Relaxed structures from a DFT study of an O vacancy near the interface of amorphous HfO2 on amorphous InGa3Zn2O8

They can include metastable forms and reference structures, such as a clean host or a free molecule. Learned potentials proposed many of the starting structures, and made any amorphous part.

A periodic cell (Ga30Hf40In10O159Zn20, charge +2), relaxed in r2SCAN:
259
Lattice="11 0 0 0 11 0 0 0 25.96" pbc="T T T"
Ga 0.846 4.836 0.147
O 6.185 8.676 0.16
O 0.435 1.271 0.41
Ga 1.787 9.387 0.506
O 4.154 0.053 0.629
O 4.527 5.885 0.696
Zn 4.599 1.952 0.83
O 0.394 8.141 0.884
O 3.404 8.508 0.896
In 9.649 2.385 0.985
O 10.264 5.893 0.972
O 8.047 10.187 1.255
O 1.827 5.471 1.655
In 9.942 9.597 1.725
Zn 7.187 0.929 1.772
O 7.509 4.838 1.828
Zn 6.959 8.6 1.949
Ga 4.418 9.792 2.01
O 1.055 10.369 1.981
Ga 1.265 1.342 2.139
O 2.954 2.102 2.058
Ga 0.585 6.749 2.266
O 8.717 7.776 2.343
O 5.745 2.17 2.441
O 0.271 3.05 2.372
In 3.559 6.678 2.404
Ga 8.853 5.889 2.508
Zn 2.617 3.874 2.659
O 6.032 10.536 2.749
O 8.856 1.599 2.807
Zn 5.971 4.087 2.824
O 5.16 8.006 2.92
O 1.803 7.863 3.093
O 4.243 4.806 3.41
Zn 4.191 1.29 3.514
O 10.53 5.804 3.505
O 3.433 10.377 3.467
Ga 1.704 9.684 3.692
Ga 0.108 4.087 3.909
O 10.038 9.69 3.861
O 1.07 0.817 4.057
Zn 8.043 2.584 4.256
O 8.154 6.101 4.303
Ga 6.638 10.562 4.446
O 1.82 4.223 4.503
In 10.038 0.669 4.618
In 8.908 8.039 4.585
Ga 5.336 7.773 4.746
O 6.611 3.641 4.833
O 3.384 6.761 4.89
O 6.961 8.827 4.901
O 9.977 3.091 5.027
O 3.658 2.205 5.104
O 7.969 0.711 5.195
Ga 3.424 4.911 5.177
O 1.559 9.245 5.5
Ga 7.229 5.211 5.57
O 5.541 0.289 5.722
O 5.837 6.351 5.762
In 1.953 1.376 5.939
Zn 5.125 2.848 6.131
Ga 2.645 7.905 6.095
O 4.452 8.595 6.322
O 9.727 7.965 6.476
O 10.885 0.379 6.586
Ga 10.455 3.505 6.817
O 4.098 4.446 6.831
Zn 0.05 9.342 6.756
Ga 7.104 0.619 6.965
Ga 4.591 10.309 6.968
O 1.138 2.821 7.193
O 8.03 5.113 7.221
O 10.616 5.278 7.166
O 2.962 0.053 7.316
Zn 5.663 7.247 7.425
O 6.382 2.25 7.477
Ga 9.17 6.602 7.607
O 1.975 7.454 7.724
O 9.292 2.439 7.75
O 8.462 10.669 7.838
O 6.005 10.444 8.146
Ga 9.947 0.722 8.232
O 7.442 7.569 8.213
Zn 0.917 5.879 8.357
In 7.728 3.554 8.669
O 0.415 9.803 8.676
Ga 4.188 4.666 8.753
Ga 7.546 9.331 8.848
O 4.539 6.656 8.87
Ga 2.204 10.362 8.873
Zn 1.724 2.683 8.966
Zn 5.402 1.678 9.143
O 3.745 2.866 9.118
O 10.216 6.873 9.234
Ga 2.865 7.408 9.427
O 3.536 9.209 9.449
O 6.012 4.602 9.476
O 2.386 5.461 9.591
O 1.898 0.805 9.914
Ga 10.755 8.684 10.045
O 9.885 0.976 10.087
O 7.128 2.035 10.077
In 6.316 6.598 10.171
O 8.969 9.268 10.171
O 6.399 8.879 10.371
O 8.842 4.16 10.469
O 4.749 0.637 10.582
O 1.407 7.863 10.6
O 1.135 3.15 10.722
Ga 9.535 5.872 10.714
Ga 4.822 9.842 10.734
Ga 8.264 0.915 11.016
Zn 0.485 0.436 11.142
In 3.279 1.983 11.172
O 8.106 6.853 11.179
Ga 1.855 4.793 11.426
Zn 7.244 3.476 11.575
O 3.566 4.011 11.654
O 10.978 5.32 11.685
Ga 7.92 8.802 11.69
O 5.08 6.679 11.846
O 0.121 9.594 11.86
In 10.273 3.129 12.016
O 7.606 10.668 12.193
O 4.507 9.336 12.421
O 8.34 2.081 12.497
Ga 4.726 5.059 12.532
Ga 1.162 8.027 12.506
O 10.993 1.288 12.814
O 2.123 6.313 12.82
O 2.83 0.925 12.898
O 6.245 4.143 12.978
Zn 5.697 8.008 13.217
O 1.304 3.714 13.297
O 10.594 7.395 13.39
O 7.593 8.233 13.381
Zn 10.402 10.401 13.47
Zn 3.445 10.209 13.662
O 9.719 4.18 13.814
Hf 0.254 5.508 13.873
Hf 7.409 0.799 14.092
Hf 1.576 1.934 14.091
O 2.11 8.611 14.071
O 4.307 5.241 14.374
Zn 8.936 7.447 14.537
O 5.731 2.032 14.707
Hf 3.18 6.917 14.728
O 8.94 10.679 14.708
O 4.922 7.935 14.982
O 0.565 10.822 15.042
Hf 5.756 4.023 15.054
O 8.46 2.133 15.333
O 6.123 10.611 15.263
O 1.667 5.652 15.372
O 3.034 2.436 15.483
O 3.303 10.569 15.545
O 7.35 5.056 15.611
O 10.081 5.945 15.611
O 0.386 2.237 15.725
Hf 9.153 4.074 15.824
Hf 9.952 0.862 16.087
Hf 4.602 0.987 16.106
O 7.963 7.889 16.152
Hf 1.555 9.465 16.167
Hf 6.176 8.863 16.427
O 2.701 7.674 16.609
O 10.995 8.107 16.699
O 5.413 3.977 17.048
Hf 1.832 3.007 17.135
O 10.97 4.132 17.074
Hf 0.694 6.211 17.087
O 10.142 10.389 17.474
O 5.946 1.215 17.6
O 5.495 7.185 17.56
O 8.459 4.284 17.749
Hf 9.14 8.503 17.733
Hf 6.863 5.622 17.822
O 9.532 1.849 17.859
O 3.497 1.887 17.877
O 4.95 9.716 17.925
O 7.504 9.716 17.888
O 2.139 10.098 17.905
O 2.2 4.831 18.023
Hf 3.703 8.081 18.431
O 1.052 1.8 18.547
O 8.249 6.862 18.696
Hf 5.268 2.843 18.795
Hf 10.074 3.667 18.915
O 10.768 5.778 18.922
O 1.676 7.513 18.988
Hf 10.068 0.427 19.229
Hf 6.41 10.95 19.202
Hf 2.673 0.516 19.302
O 6.149 4.732 19.472
O 10.149 8.452 19.537
O 3.872 6.469 19.687
O 6.921 2.09 19.765
Hf 1.796 5.623 19.925
O 4.625 0.958 19.978
O 3.261 9.432 20.084
O 8.366 10.805 20.113
O 0.764 10.81 20.186
O 8.909 4.566 20.334
O 9.87 2.091 20.426
O 4.19 3.477 20.441
O 0.744 3.91 20.352
Hf 9.471 6.554 20.458
Hf 0.986 8.786 20.487
O 6.136 9.767 20.931
O 2.361 1.611 21.118
Hf 7.562 3.318 21.213
Hf 4.754 5.36 21.205
O 0.422 6.809 21.272
O 8.039 7.709 21.346
Hf 0.555 2.272 21.51
O 2.677 5.609 21.755
Hf 4.366 9.072 21.849
Hf 8.082 9.655 21.804
O 10.247 9.452 21.932
Hf 4.185 2.048 21.983
O 6.648 4.95 22.028
O 5.287 7.21 22.067
O 2.28 8.469 22.141
O 6.196 2.182 22.463
O 4.223 10.998 22.499
O 9.162 5.83 22.59
O 8.68 2.826 22.847
O 4.245 4.011 22.941
Hf 7.244 6.706 23.01
O 0.5 3.433 23.147
Hf 1.65 6.792 23.064
O 0.412 0.935 23.221
O 7.173 8.752 23.541
O 8.659 10.819 23.477
Hf 10.678 10.13 23.711
Hf 9.669 4.323 23.792
O 3.132 1.732 24.017
O 0.378 8.199 23.983
O 4.232 8.961 24.004
Hf 7.043 2.275 24.338
O 3.106 6.417 24.428
O 0.308 5.775 24.506
O 5.823 6.01 24.527
Hf 3.919 10.887 24.521
O 6.039 0.381 24.683
Hf 1.238 2.128 24.671
Hf 4.105 4.564 24.807
O 8.346 6.656 24.91
O 1.844 10.37 24.939
O 8.03 3.962 24.962
Hf 7.533 10.061 25.116
Hf 10.147 7.317 25.327
Hf 4.692 7.523 25.35
O 5.426 3.091 25.433
O 9.6 9.368 25.392
O 10.637 3.505 25.522
O 2.308 3.802 25.479
O 8.104 1.388 25.898
Zn 7.129 5.37 25.945

A periodic cell (Ga30Hf40In10O159Zn20, charge +2), relaxed in r2SCAN:
259
Lattice="11 0 0 0 11 0 0 0 25.96" pbc="T T T"
Ga 1.036 4.862 0.084
O 6.186 8.68 0.127
Ga 1.805 9.498 0.531
O 4.154 0.143 0.628
O 10.985 1.176 0.641
Zn 4.436 2.061 0.834
O 4.418 5.969 0.75
O 0.301 8.369 0.916
O 3.414 8.643 0.851
In 9.386 2.669 0.96
O 10.006 6.167 1.128
O 8.126 10.013 1.233
In 10.102 10.249 1.526
O 1.661 5.629 1.636
Zn 7.098 0.909 1.713
O 7.344 4.786 1.789
Zn 6.937 8.602 1.934
O 2.731 2.231 2.03
Ga 4.391 9.889 2.048
O 1.231 10.516 2.014
Ga 1.047 1.513 2.265
Ga 0.51 6.995 2.298
O 5.592 2.133 2.419
O 0.028 3.271 2.479
Ga 8.733 5.816 2.512
In 3.545 6.648 2.58
O 8.724 1.61 2.684
Zn 2.247 3.983 2.695
O 6.105 10.49 2.684
Zn 5.831 4.04 2.823
O 7.959 7.402 2.99
O 1.904 7.992 3.038
O 5.053 8.111 2.958
O 4.057 4.665 3.356
Zn 4.018 1.482 3.517
O 3.493 10.541 3.534
O 10.461 6.367 3.687
Ga 1.773 9.784 3.706
O 10.064 9.83 3.691
O 1.053 0.849 4.114
Zn 8.114 2.704 4.146
Ga 10.74 4.342 4.073
O 8.723 4.712 4.111
Ga 6.656 10.729 4.39
O 1.537 4.335 4.534
In 9.117 8.157 4.522
Ga 5.678 7.95 4.664
In 10.033 0.683 4.754
O 6.469 3.542 4.807
O 3.332 6.534 4.903
O 7.136 9.07 4.996
O 3.529 2.449 5.144
O 7.967 0.819 5.208
O 10.105 2.857 5.159
Ga 3.279 4.665 5.176
Ga 7.392 4.998 5.44
O 6.31 6.455 5.478
O 1.615 9.207 5.48
O 5.485 0.376 5.666
In 1.936 1.364 5.997
Ga 2.702 7.805 5.99
Zn 5.157 2.825 6.147
O 4.539 8.5 6.18
O 9.752 7.946 6.459
O 10.949 0.321 6.661
O 4.232 4.527 6.813
Zn 0.173 9.25 6.807
Ga 4.625 10.226 6.849
Ga 10.511 3.427 6.883
Ga 7.118 0.59 6.951
O 10.612 5.235 7.116
O 8.03 5.045 7.163
Zn 5.701 6.955 7.241
O 3.014 0.003 7.285
O 1.225 2.844 7.255
O 6.41 2.213 7.504
Ga 9.159 6.562 7.574
O 1.994 7.467 7.663
O 8.482 10.65 7.839
O 9.366 2.401 7.874
O 6.031 10.359 8.037
O 7.446 7.485 8.171
Ga 9.98 0.652 8.293
Zn 0.933 5.882 8.279
In 7.754 3.517 8.682
Ga 4.221 4.641 8.726
O 0.461 9.782 8.704
O 4.579 6.637 8.777
Ga 7.553 9.268 8.777
Ga 2.259 10.352 8.867
Zn 1.752 2.666 9.021
Zn 5.428 1.655 9.137
O 3.779 2.85 9.119
O 10.236 6.824 9.194
Ga 2.888 7.385 9.363
O 3.558 9.171 9.448
O 6.045 4.588 9.46
O 2.405 5.452 9.547
O 1.937 0.782 9.925
Ga 10.778 8.647 10.041
O 9.915 0.917 10.145
O 7.139 2.019 10.111
In 6.338 6.599 10.105
O 8.989 9.211 10.124
O 6.429 8.866 10.33
O 4.764 0.597 10.548
O 8.87 4.124 10.486
O 1.425 7.825 10.58
Ga 9.559 5.842 10.693
Ga 4.848 9.804 10.717
O 1.167 3.135 10.763
Ga 8.278 0.892 11.031
O 8.122 6.82 11.148
Zn 0.537 0.404 11.172
In 3.333 1.973 11.176
Ga 1.878 4.81 11.397
Zn 7.282 3.466 11.603
O 3.58 4.013 11.643
O 0.001 5.306 11.681
Ga 7.945 8.772 11.653
O 5.113 6.67 11.8
O 0.137 9.568 11.858
In 10.307 3.096 12.029
O 7.636 10.633 12.197
O 4.549 9.325 12.414
O 8.366 2.053 12.521
Ga 4.758 5.059 12.503
Ga 1.184 8.011 12.489
O 0.046 1.266 12.847
O 2.138 6.3 12.808
O 2.893 0.931 12.908
O 6.244 4.111 12.991
Zn 5.727 7.98 13.198
O 1.322 3.704 13.337
O 7.62 8.203 13.348
O 10.62 7.387 13.39
Zn 10.402 10.372 13.469
Zn 3.483 10.193 13.654
O 9.731 4.165 13.81
Hf 0.266 5.496 13.867
Hf 7.435 0.788 14.097
Hf 1.638 1.935 14.104
O 2.14 8.605 14.051
O 4.305 5.246 14.341
Zn 8.958 7.46 14.525
O 5.767 2.018 14.727
Hf 3.191 6.916 14.715
O 8.942 10.66 14.726
O 4.94 7.924 14.964
Hf 5.708 4.005 15.064
O 0.525 10.74 15.056
O 8.507 2.121 15.342
O 6.125 10.6 15.268
O 1.671 5.665 15.369
O 3.112 2.486 15.484
O 3.286 10.597 15.527
O 7.309 5.043 15.61
O 10.072 5.947 15.601
O 0.493 2.134 15.778
Hf 9.118 4.09 15.804
Hf 9.973 0.837 16.104
Hf 4.618 0.976 16.114
O 7.971 7.898 16.136
Hf 1.575 9.447 16.163
Hf 6.179 8.85 16.418
O 2.728 7.677 16.604
O 0 8.102 16.709
O 10.96 4.107 17.036
Hf 1.856 3 17.146
O 5.399 3.971 17.068
Hf 0.678 6.196 17.075
O 10.1 10.387 17.518
O 5.953 1.215 17.618
O 5.497 7.18 17.563
O 8.453 4.272 17.739
Hf 9.133 8.495 17.733
Hf 6.852 5.606 17.831
O 9.545 1.843 17.884
O 3.492 1.859 17.877
O 4.934 9.722 17.906
O 7.479 9.687 17.906
O 2.115 10.118 17.904
O 2.184 4.828 18.027
Hf 3.711 8.077 18.43
O 1.054 1.849 18.602
O 8.241 6.846 18.688
Hf 5.262 2.839 18.815
Hf 10.076 3.657 18.9
O 10.764 5.76 18.911
O 1.677 7.503 18.975
Hf 6.389 10.936 19.199
Hf 10.045 0.437 19.266
Hf 2.644 0.523 19.315
O 6.134 4.731 19.49
O 10.141 8.417 19.532
O 3.872 6.468 19.688
O 6.907 2.092 19.794
Hf 1.797 5.627 19.926
O 4.602 0.964 19.992
O 3.255 9.423 20.079
O 8.338 10.796 20.112
O 0.747 10.789 20.184
O 8.883 4.55 20.3
O 4.147 3.484 20.432
O 0.719 3.944 20.393
O 9.851 2.1 20.486
Hf 9.469 6.525 20.454
Hf 0.972 8.772 20.456
O 6.104 9.747 20.93
O 2.32 1.61 21.148
Hf 7.574 3.314 21.24
Hf 4.745 5.361 21.205
O 0.419 6.812 21.274
O 8.026 7.668 21.343
Hf 0.543 2.336 21.559
O 2.672 5.634 21.76
Hf 8.034 9.631 21.791
Hf 4.332 9.068 21.865
O 10.21 9.412 21.905
Hf 4.166 2.043 21.971
O 6.637 4.941 22.048
O 5.267 7.201 22.096
O 2.254 8.485 22.133
O 6.179 2.179 22.469
O 4.186 10.995 22.487
O 9.191 5.759 22.556
O 4.237 4.011 22.927
O 8.617 2.916 22.957
Hf 7.246 6.69 23.003
Hf 1.638 6.827 23.068
O 0.489 3.45 23.236
O 0.316 0.985 23.265
O 8.596 10.845 23.4
O 7.181 8.717 23.542
Hf 10.621 10.134 23.649
Hf 9.698 4.369 23.899
O 3.076 1.738 23.991
O 4.141 8.979 24.027
O 0.436 8.258 24.052
Hf 7.027 2.216 24.35
O 3.098 6.401 24.416
Hf 3.925 10.921 24.522
O 5.987 0.366 24.59
O 0.307 5.84 24.602
O 5.829 6.005 24.58
Hf 1.203 2.012 24.765
Hf 4.141 4.583 24.775
O 8.423 6.48 24.835
O 1.75 10.637 25.038
Hf 7.507 10.064 25.116
O 9.532 9.382 25.249
O 8.229 3.764 25.284
O 5.454 3.104 25.413
Hf 10.118 7.392 25.384
Hf 4.637 7.546 25.417
O 2.406 3.737 25.499
O 10.809 3.512 25.62
O 8 1.206 25.874
Zn 7.112 5.298 25.924

A periodic cell (Ga30Hf40In10O159Zn20, charge +1, net moment 1 μB), relaxed in r2SCAN:
259
Lattice="11 0 0 0 11 0 0 0 25.96" pbc="T T T"
O 6.259 8.405 0.015
Ga 0.886 4.838 0.145
O 0.633 1.339 0.396
Ga 1.789 9.375 0.545
O 4.275 0.009 0.668
O 4.544 5.762 0.768
O 10.254 5.858 0.948
O 0.444 8.119 0.867
O 3.421 8.464 0.906
Zn 4.774 1.896 0.987
In 9.752 2.384 1.034
O 7.716 9.964 1.309
O 1.839 5.492 1.643
Zn 7.309 0.84 1.673
O 7.247 5.749 1.707
Zn 7.032 8.037 1.783
In 9.805 9.805 1.804
O 1.054 10.382 1.957
O 6.306 2.64 2.114
Zn 5.718 4.579 2.088
Ga 4.48 9.787 2.081
Ga 1.388 1.314 2.152
O 3.146 2.055 2.19
Ga 0.545 6.756 2.243
O 0.477 3.032 2.408
In 3.487 6.775 2.447
O 8.944 7.8 2.388
O 9.326 0.882 2.479
Ga 8.918 5.851 2.52
Zn 2.669 3.872 2.687
O 5.236 8.095 2.857
O 5.758 0.087 2.98
O 1.716 7.834 3.155
O 4.267 4.917 3.384
O 10.584 5.745 3.503
O 3.344 10.152 3.494
Zn 4.004 1 3.729
Zn 7.348 2.6 3.744
Ga 1.502 9.65 3.732
Ga 0.229 4.073 3.946
O 10.285 9.647 3.964
O 1.166 0.777 4.077
O 8.211 6.056 4.309
In 10.076 0.799 4.513
O 1.945 4.306 4.544
Ga 6.69 10.638 4.479
In 9.007 8.019 4.559
Ga 5.399 7.869 4.728
O 7.054 8.885 4.724
O 7.982 0.973 4.936
O 3.485 6.926 4.87
O 10.166 3.009 5.006
O 6.538 3.573 5.112
Ga 3.522 5.075 5.174
O 3.659 1.978 5.284
Ga 7.223 5.178 5.543
O 1.605 9.311 5.587
O 5.891 6.417 5.709
O 5.836 0.241 5.988
In 1.892 1.22 6.048
Ga 2.752 8.029 6.145
Zn 5.014 2.895 6.236
O 4.566 8.679 6.367
O 10.802 0.322 6.549
O 9.735 7.908 6.483
Zn 0.027 9.309 6.718
Ga 7.425 1.081 6.802
Ga 10.4 3.404 6.803
O 4.06 4.545 6.86
Ga 4.733 10.362 7.146
O 1.023 2.661 7.295
O 7.94 5.17 7.264
O 10.534 5.155 7.273
Zn 5.661 7.196 7.422
O 3.019 10.993 7.405
O 6.295 2.315 7.586
O 9.064 2.3 7.562
Ga 9.112 6.606 7.635
O 2.022 7.434 7.716
O 8.316 10.728 7.766
Ga 9.917 0.621 8.212
O 7.406 7.629 8.227
Zn 0.919 5.873 8.29
O 5.794 10.408 8.622
In 7.675 3.601 8.685
O 0.383 9.821 8.667
Ga 4.183 4.666 8.808
O 4.541 6.653 8.894
Ga 7.445 9.4 8.863
Ga 2.191 10.329 8.923
Zn 1.743 2.665 9.009
O 3.748 2.859 9.131
Zn 5.447 1.538 9.198
O 10.202 6.892 9.216
Ga 2.848 7.389 9.457
O 5.996 4.616 9.591
O 2.364 5.462 9.599
O 3.469 9.175 9.573
O 1.924 0.782 9.964
O 9.899 1.003 10.037
Ga 10.712 8.687 10.025
O 7.167 2.039 10.087
O 8.938 9.325 10.13
In 6.315 6.631 10.208
O 8.859 4.156 10.439
O 6.42 8.82 10.485
O 1.34 7.842 10.601
Ga 9.551 5.866 10.687
Ga 4.867 9.884 10.689
O 4.813 0.705 10.785
O 1.129 3.144 10.757
Ga 8.298 0.922 11.016
Zn 0.477 0.445 11.149
In 3.284 1.999 11.207
O 8.145 6.855 11.189
Ga 1.841 4.804 11.425
Zn 7.214 3.464 11.552
O 3.548 4.029 11.668
O 10.972 5.321 11.692
Ga 7.948 8.799 11.696
O 5.062 6.688 11.877
O 0.077 9.601 11.855
In 10.262 3.142 12.021
O 7.679 10.672 12.21
O 4.52 9.371 12.4
O 8.339 2.097 12.5
Ga 4.727 5.062 12.533
Ga 1.136 8.04 12.498
O 10.962 1.289 12.82
O 2.108 6.321 12.82
O 2.788 0.929 12.921
O 6.243 4.139 12.975
Zn 5.69 8.056 13.201
O 1.286 3.719 13.324
O 10.587 7.406 13.406
O 7.593 8.238 13.39
Zn 10.364 10.401 13.468
Zn 3.45 10.222 13.636
O 9.706 4.193 13.814
Hf 0.246 5.519 13.875
Hf 7.404 0.801 14.084
Hf 1.546 1.935 14.101
O 2.104 8.618 14.061
O 4.296 5.234 14.379
Zn 8.92 7.441 14.539
O 5.717 2.025 14.697
Hf 3.178 6.92 14.71
O 8.916 10.671 14.731
Hf 5.751 4.017 15.039
O 4.917 7.937 14.976
O 0.535 10.806 15.046
O 8.452 2.132 15.335
O 6.117 10.612 15.263
O 1.662 5.664 15.367
O 3.015 2.427 15.495
O 3.298 10.568 15.532
O 7.341 5.059 15.597
O 10.075 5.947 15.619
O 0.373 2.212 15.751
Hf 9.144 4.075 15.814
Hf 9.932 0.848 16.099
Hf 4.596 0.983 16.104
Hf 1.561 9.463 16.149
O 7.949 7.867 16.163
Hf 6.169 8.86 16.418
O 2.696 7.669 16.601
O 10.992 8.109 16.7
O 5.409 3.952 17.025
Hf 1.825 2.992 17.146
O 10.965 4.125 17.066
Hf 0.691 6.21 17.079
O 10.127 10.382 17.491
O 5.948 1.209 17.599
O 5.48 7.187 17.554
O 8.446 4.273 17.73
Hf 9.138 8.492 17.735
Hf 6.858 5.631 17.793
O 9.517 1.836 17.875
O 3.496 1.874 17.886
O 4.943 9.716 17.916
O 7.498 9.704 17.884
O 2.147 10.086 17.896
O 2.194 4.822 18.016
Hf 3.69 8.081 18.424
O 1.043 1.78 18.56
O 8.246 6.847 18.686
Hf 5.278 2.844 18.784
Hf 10.059 3.649 18.901
O 10.762 5.765 18.914
O 1.661 7.51 18.985
Hf 10.073 0.419 19.24
Hf 6.408 10.937 19.194
Hf 2.677 0.495 19.306
O 6.09 4.766 19.42
O 10.141 8.437 19.541
O 3.847 6.46 19.673
O 6.918 2.095 19.78
Hf 1.791 5.617 19.916
O 4.632 0.93 19.986
O 3.261 9.419 20.088
O 8.36 10.805 20.106
O 0.774 10.792 20.183
O 0.739 3.897 20.329
O 8.874 4.533 20.287
O 4.189 3.441 20.421
Hf 9.471 6.509 20.443
O 9.859 2.082 20.45
Hf 0.974 8.772 20.5
O 6.136 9.735 20.905
O 2.372 1.589 21.128
Hf 4.756 5.322 21.158
Hf 7.611 3.255 21.258
O 0.416 6.79 21.275
O 8.052 7.68 21.319
Hf 0.567 2.274 21.507
O 2.673 5.587 21.746
Hf 8.088 9.628 21.783
Hf 4.376 9.04 21.851
O 10.261 9.456 21.923
Hf 4.221 1.995 21.97
O 6.648 4.901 21.983
O 5.292 7.172 22.022
O 2.291 8.437 22.143
O 6.235 2.13 22.494
O 9.145 5.737 22.516
O 4.244 10.953 22.518
O 8.713 2.786 22.905
O 4.254 3.955 22.892
Hf 7.231 6.682 22.945
O 0.507 3.452 23.12
Hf 1.645 6.764 23.06
O 0.426 0.926 23.224
O 7.144 8.727 23.463
O 8.655 10.755 23.466
Hf 10.651 10.148 23.715
Hf 9.689 4.329 23.817
O 3.185 1.707 24.01
O 0.355 8.213 23.972
O 4.255 8.913 24.016
Hf 7.109 2.199 24.378
O 3.097 6.335 24.422
O 0.312 5.788 24.507
O 5.787 5.951 24.475
Hf 3.936 10.855 24.547
O 6.07 0.314 24.694
Hf 1.295 2.145 24.654
Hf 4.153 4.466 24.759
O 8.421 6.695 24.768
O 8.05 3.938 25.011
O 1.918 10.328 24.96
Hf 7.495 9.945 25.114
Hf 4.621 7.448 25.349
O 5.441 3.005 25.418
Hf 10.186 7.36 25.362
O 10.687 3.497 25.511
O 2.346 3.798 25.468
O 9.595 9.424 25.483
O 8.229 1.261 25.84
Zn 7.226 5.482 25.783
